Relaxed structures from a DFT study of the aqueous cleavage of the Si-O bond of Si(OSiH3)2(OH)-OSiH3 (a cluster model of SiO2) by acetic acid; 3 further explicit waters

They can include metastable forms and fragments. Learned potentials proposed many of the starting structures.

The reactants' complex (2 C, 20 H, 9 O and 4 Si atoms, singlet), relaxed in B3LYP-D4 in a continuum of water:
35
pbc="F F F"
O -1.641 0.727 0.929
Si -1.025 0.978 -0.559
O -2.28 1.214 -1.557
Si -3.864 0.921 -1.906
O -0.059 2.275 -0.563
Si 1.382 2.955 -0.989
O -0.168 -0.302 -1.07
Si -0.125 -1.737 -1.875
O 1.975 -1.744 0.798
C 2.569 -0.577 0.662
C 3.643 -0.563 -0.386
O 2.267 0.419 1.32
O 0.088 -1.985 2.569
O 0.128 0.776 2.917
O -2.439 -1.92 1.43
H -1.025 0.799 1.713
H -4.134 1.449 -3.262
H -4.731 1.604 -0.916
H -4.123 -0.538 -1.868
H 1.106 4.082 -1.911
H 2.05 3.465 0.228
H 2.239 1.957 -1.667
H -0.487 -2.843 -0.96
H -1.092 -1.696 -3
H 1.243 -1.939 -2.4
H 1.227 -1.759 1.494
H 3.162 -0.599 -1.376
H 4.28 -1.455 -0.294
H 4.242 0.352 -0.31
H 0.026 -1.101 2.985
H -0.791 -2.097 2.132
H 0.974 0.701 2.405
H 0.224 1.535 3.511
H -2.296 -0.977 1.197
H -2.545 -2.375 0.58

The products' complex (2 C, 20 H, 9 O and 4 Si atoms, singlet), relaxed in B3LYP-D4 in a continuum of water:
35
pbc="F F F"
O 1.962 0.117 -0.609
Si 0.62 0.899 -0.163
O 0.954 2.408 0.265
Si 1.68 3.887 0.237
O -0.528 0.828 -1.288
Si -1.534 1.487 -2.419
O -0.491 -2.731 -0.661
Si -2.058 -2.297 -0.961
O -1.14 -0.715 2.834
C -0.974 0.184 2.025
C -1.86 1.384 1.897
O 0.063 0.096 1.185
O 2.905 -1.772 1.321
O 0.425 -2.911 1.815
O 1.569 -1.909 -2.209
H 1.874 -0.648 -1.262
H 1.558 4.481 1.586
H 3.107 3.731 -0.128
H 0.994 4.741 -0.76
H -1.22 0.888 -3.735
H -2.931 1.181 -2.04
H -1.328 2.953 -2.461
H -2.962 -3.472 -0.855
H -2.526 -1.258 -0.013
H -2.102 -1.778 -2.347
H 2.288 -2.559 -2.187
H -2.366 1.349 0.919
H -1.257 2.303 1.928
H -2.611 1.391 2.695
H 2.674 -1.036 0.717
H 3.305 -1.345 2.094
H -0.167 -2.824 0.288
H 1.329 -2.527 1.704
H -0.079 -2.212 2.28
H 0.827 -2.315 -1.693

An intermediate (2 C, 20 H, 9 O and 4 Si atoms, singlet), relaxed in B3LYP-D4 in a continuum of water:
35
pbc="F F F"
O 0.581 1.519 0.102
Si -0.032 0.016 0.432
O 0.183 -1.201 -0.694
Si -0.875 -1.951 -1.734
O -1.043 -0.289 1.709
Si -2.652 -0.209 2.052
O 1.365 -0.443 1.378
Si 1.339 -1.153 2.874
O -1.344 2.492 -1.382
C -2.048 1.474 -1.23
C -3.422 1.361 -1.832
O -1.662 0.447 -0.545
O 2.806 -1.524 -1.696
O 3.634 -0.104 0.272
O 3.126 2.33 -0.286
H 2.752 -0.253 0.789
H -1.22 -1.093 -2.889
H -2.099 -2.395 -1.032
H -0.145 -3.14 -2.236
H -3.432 -1.18 1.249
H -2.783 -0.561 3.486
H -3.187 1.158 1.846
H 2.757 -1.465 3.186
H 0.821 -0.243 3.923
H 0.567 -2.418 2.88
H -0.015 2.065 -0.477
H -4.156 1.216 -1.024
H -3.464 0.469 -2.475
H -3.677 2.256 -2.412
H 1.874 -1.45 -1.388
H 2.822 -1.101 -2.569
H 3.587 0.894 0.024
H 3.467 -0.637 -0.585
H 3.406 2.964 0.392
H 2.165 2.147 -0.107

An intermediate (2 C, 20 H, 9 O and 4 Si atoms, singlet), relaxed in B3LYP-D4 in a continuum of water:
35
pbc="F F F"
O 0.378 1.15 -0.502
Si -0.272 -0.296 -0.042
O -0.03 -1.621 -0.985
Si -0.867 -2.417 -2.163
O -1.011 -0.474 1.422
Si -2.546 -0.404 2.027
O 1.315 -0.669 0.859
Si 1.476 -0.86 2.532
O -1.727 1.993 -1.844
C -2.382 0.982 -1.554
C -3.798 0.777 -2.008
O -1.901 0.007 -0.831
O 4.505 1.52 0.075
O 3.392 -0.83 -0.509
O 2.177 2.677 0.872
H 2.185 -0.747 0.26
H -1.174 -1.519 -3.302
H -2.126 -2.985 -1.625
H 0.006 -3.518 -2.633
H -3.387 -1.481 1.454
H -2.426 -0.596 3.49
H -3.164 0.914 1.753
H 2.933 -1.044 2.724
H 1.025 0.357 3.233
H 0.753 -2.061 2.993
H -0.246 1.686 -1.055
H -4.444 0.641 -1.126
H -3.855 -0.15 -2.6
H -4.149 1.627 -2.605
H 5.122 1.452 0.819
H 3.703 1.98 0.439
H 3.872 0.034 -0.344
H 3.187 -0.845 -1.458
H 1.973 2.602 1.817
H 1.503 2.116 0.416

A reactant or product on its own (2 C, 10 H, 5 O and 3 Si atoms, singlet), relaxed in B3LYP-D4 in a continuum of water:
20
pbc="F F F"
C 3.046 -0.478 0.215
C 1.558 -0.35 0.196
O 0.767 -1.18 0.613
O 1.126 0.806 -0.342
Si -0.502 1.203 -0.51
O -0.545 2.697 -1.135
O -1.191 1.284 0.939
Si -1.575 0.564 2.377
O -1.198 0.127 -1.484
Si -1.518 -1.451 -1.866
H 3.474 0.362 0.784
H 3.428 -0.403 -0.815
H 3.345 -1.433 0.663
H -0.274 2.849 -2.053
H -2.167 -0.77 2.127
H -0.356 0.437 3.207
H -2.559 1.439 3.052
H -2.488 -1.438 -2.983
H -2.101 -2.143 -0.695
H -0.269 -2.122 -2.289
